Relaxed surfaces of SrPbAl4B4O14 (P-1)

Miller indices refer to the conventional cell with roughly a = 7.9 Å, b = 5.0 Å, c = 17.1 Å, alpha = 81.0°, beta = 117.7°, gamma = 98.2°. A slab's termination, or an adsorbate's site, needn't be the most stable one. Unless it was free, the lattice is the bulk crystal's, which may come from another functional.

A (11-2) slab (24 Al, 24 B, 84 O, 6 Pb and 6 Sr atoms), relaxed in r2SCAN with the first 62 atoms held:
144
Lattice="9.9661 0 0 -3.8488 15.9235 0 0 0 27.499" pbc="T T F"
O 2.88 11.453 11.432
Al -0.12 6.955 11.514
O 2.403 3.901 11.562
O 5.511 12.197 11.592
B -2.141 15.628 11.55
O -1.581 11.84 11.848
Al 2.902 15.274 11.816
O -1.557 8.02 11.928
Al 3.927 4.586 11.96
O 8.274 0.036 12.214
B -0.996 4.232 12.226
O 1.318 7.663 12.184
O 5.459 0.466 12.331
O 3.949 8.407 12.345
B 2.228 12.328 12.254
Al -3.018 12.905 12.263
O 0.962 0.494 12.354
O 2.616 13.654 12.409
O -0.693 5.564 12.524
O 7.912 3.831 13.009
B 7.553 8.028 12.974
B 4.387 0.063 13.11
O 1.227 11.937 13.086
Al 2.574 7.78 13.378
Pb 4.77 10.448 13.442
O 0.283 14.703 13.386
Al 5.668 15.844 13.418
O 6.861 9.122 13.472
Sr 1.668 2.629 13.582
O 6.33 14.186 13.618
O 3.925 4.201 13.723
O 3.668 1.048 13.776
Sr 5.925 2.62 13.917
O 7.38 6.987 13.88
O 6.849 12.051 14.027
Al 8.042 5.328 14.081
O 3.461 6.469 14.113
Pb -1.026 10.725 14.057
Al 1.17 13.392 14.121
B 3.206 5.185 14.389
O 2.517 9.235 14.413
O -0.319 1.417 14.49
B 6.157 13.144 14.525
O 4.437 15.608 14.975
O 6.631 4.754 15.145
O 1.128 7.518 15.09
O 2.134 4.783 15.168
Al 6.762 8.268 15.236
B 1.516 8.844 15.245
O -0.205 12.766 15.154
B 8.589 1.016 15.273
O -0.681 5.213 15.285
O 2.426 13.509 15.315
Al 3.666 0.663 15.539
O 5.301 13.152 15.571
Al 0.842 5.898 15.683
O 5.325 9.332 15.651
O 5.189 1.348 15.937
B 5.885 5.545 15.949
O -1.767 8.975 15.906
Al 3.864 14.217 15.985
O 0.864 9.719 16.067
O 5.437 12.506 7.49
Al 5.611 14.031 8.238
O 3.231 1.972 8.279
B 5.675 11.444 8.347
O 4.443 15.424 8.304
Al 3.071 5.71 8.393
O 1.789 6.853 8.411
O 4.682 6.126 8.462
O 6.95 11.014 8.544
O -2.789 14.579 8.6
B 2.276 2.743 8.69
O 2.42 4.202 8.784
O 4.621 10.953 9.136
O 1.061 2.495 9.339
B 0.806 6.747 9.338
B 3.715 14.839 9.303
Pb -2.223 9.307 9.57
O 4.263 13.628 9.672
O 0.058 7.799 9.788
Al -1.606 14.326 9.786
Sr 4.788 1.355 9.914
Al 5.565 6.25 9.919
O 6.946 2.654 10.049
O -0.552 12.966 9.964
O 2.741 15.446 10.038
Sr 8.975 1.396 10.125
O 0.562 5.657 10.162
O 6.747 5.062 10.26
Pb 1.649 9.523 10.313
O -0.308 10.601 10.303
Al 1.138 3.97 10.37
Al 4.282 12.027 10.439
B 6.38 3.758 10.538
O 5.641 7.88 10.662
B -0.791 11.847 10.704
O -1.096 15.886 10.693
O 5.215 3.571 11.349
O 4.241 6.206 11.297
O -2.595 14.315 11.299
O -0.25 3.435 11.435
B 4.608 7.588 11.504
B -0.864 13.584 15.995
O 7.842 1.813 16.064
O 2.378 1.677 16.15
O 6.339 6.857 16.2
O -0.497 14.966 16.202
O 4.84 5.286 16.806
B 4.535 9.325 16.795
O -1.897 13.293 16.837
B 1.213 1.49 16.961
Al 6.455 1.279 17.129
Al -0.538 9.146 17.06
O 0.845 0.186 17.239
O 4.052 10.571 17.195
Pb 2.095 11.649 17.186
O 3.182 15.515 17.337
Sr 8.584 3.852 17.374
O 0.647 2.595 17.45
O 1.003 5.727 17.461
O 4.296 8.206 17.535
Sr 2.805 3.894 17.585
Al -1.821 14.922 17.58
Al 5.35 6.846 17.713
O 3.686 13.373 17.711
O -0.52 7.544 17.827
Pb 5.967 11.865 17.929
O 6.532 2.753 18.16
B 0.029 6.333 18.196
B 2.938 14.425 18.161
O -0.878 10.219 18.363
O 5.173 1.047 18.715
B 5.316 2.506 18.809
O 6.533 6.593 18.899
O 6.76 10.158 18.955
O -0.938 15.046 19.037
O 1.955 14.319 19.088
Al 0.673 15.462 19.106
O 4.362 3.277 19.22
O -0.699 5.748 19.195
B -1.931 9.728 19.152
Al 8.099 7.142 19.261
O -1.693 8.666 20.009

A (100) slab (16 Al, 16 B, 56 O, 4 Pb and 4 Sr atoms), relaxed in r2SCAN with the first 44 atoms held:
96
Lattice="5.0095 0 0 2.3503 16.8426 0 0 0 29.695" pbc="T T F"
O 4.033 11.312 12.102
Al 3.125 5.888 12.279
O 4.274 7.479 12.337
O 0.433 2.675 12.351
O 2.665 15.694 12.388
O 1.653 6.965 12.488
B 5.356 6.692 12.7
B 3.859 15.073 12.728
Sr 3.822 0.856 12.901
O 6.271 12.979 12.948
Pb 2.661 9.233 13.009
O 4.849 5.467 13.124
O 2.386 4.487 13.159
Al 4.177 12.341 13.494
Al 5.542 3.878 13.595
O 3.834 14.049 13.588
B 6.496 12.212 14.085
B 2.769 3.765 14.293
O 4.033 3.357 14.546
O 2.727 11.785 14.462
O 2.241 0.151 14.702
O 5.363 11.811 14.721
O 1.641 3.404 14.993
O 5.879 8.587 14.974
O 4.859 0.198 15.149
O 3.505 8.613 15.233
B 3.463 16.633 15.402
B 4.746 8.186 15.61
O 2.398 6.348 16.107
Al 5.7 16.519 16.1
Al 2.055 8.057 16.201
O 3.846 15.911 16.536
O 6.393 14.93 16.571
O 4.97 7.418 16.747
Pb 3.571 11.164 16.686
Sr 5.07 2.699 16.794
B 2.373 5.324 16.967
B 5.885 13.705 16.995
O 4.579 13.432 17.207
O 3.448 0.879 17.344
O 3.567 4.703 17.307
O 1.959 12.919 17.358
Al 3.107 14.509 17.416
O 2.199 9.085 17.593
O 5.69 13.793 7.881
O 2.049 5.349 8.12
O 3.336 13.688 8.338
O 4.689 5.1 8.445
B 4.601 13.25 8.462
B 0.96 4.776 8.671
Al 6.823 13.052 9.066
Al 3.189 4.569 9.26
O 5 12.289 9.431
O 2.501 11.427 9.596
O 1.388 3.827 9.666
Pb 4.468 7.509 9.695
Sr 3.512 15.839 9.817
O 3.899 3.001 9.856
B 1.982 10.201 9.99
B 3.437 1.731 10.115
O 5.702 9.872 10.193
O 2.148 1.368 10.35
O 3.069 9.379 10.31
O 4.528 0.912 10.354
Al 4.239 10.982 10.386
O 6.868 14.182 10.4
Al 0.656 2.479 10.59
O 3.326 5.728 10.59
Al 6.446 14.433 12.015
O 4.986 15.458 12.032
O 1.246 4.94 17.663
Al 4.795 5.964 17.68
Al 3.226 1.075 19.105
O 2.907 14.67 19.105
O 1.733 2.186 19.345
O 4.363 2.643 19.341
O 4.374 6.216 19.295
Al 1.993 9.416 19.309
O 3.163 11.018 19.384
O 5.54 10.525 19.502
B 0.445 1.824 19.58
B 4.25 10.196 19.705
O 4.993 0.554 19.839
Sr 2.721 4.559 19.878
Pb 6.773 12.889 20
O 4.845 16.57 20.029
O 3.732 8.97 20.099
O 1.232 8.108 20.263
Al 3.043 15.829 20.435
Al 4.419 7.345 20.629
B 5.273 15.622 21.024
B 1.631 7.147 21.233
O 6.552 15.298 21.25
O 2.896 6.71 21.357
O 4.183 15.049 21.575
O 5.552 6.604 21.814
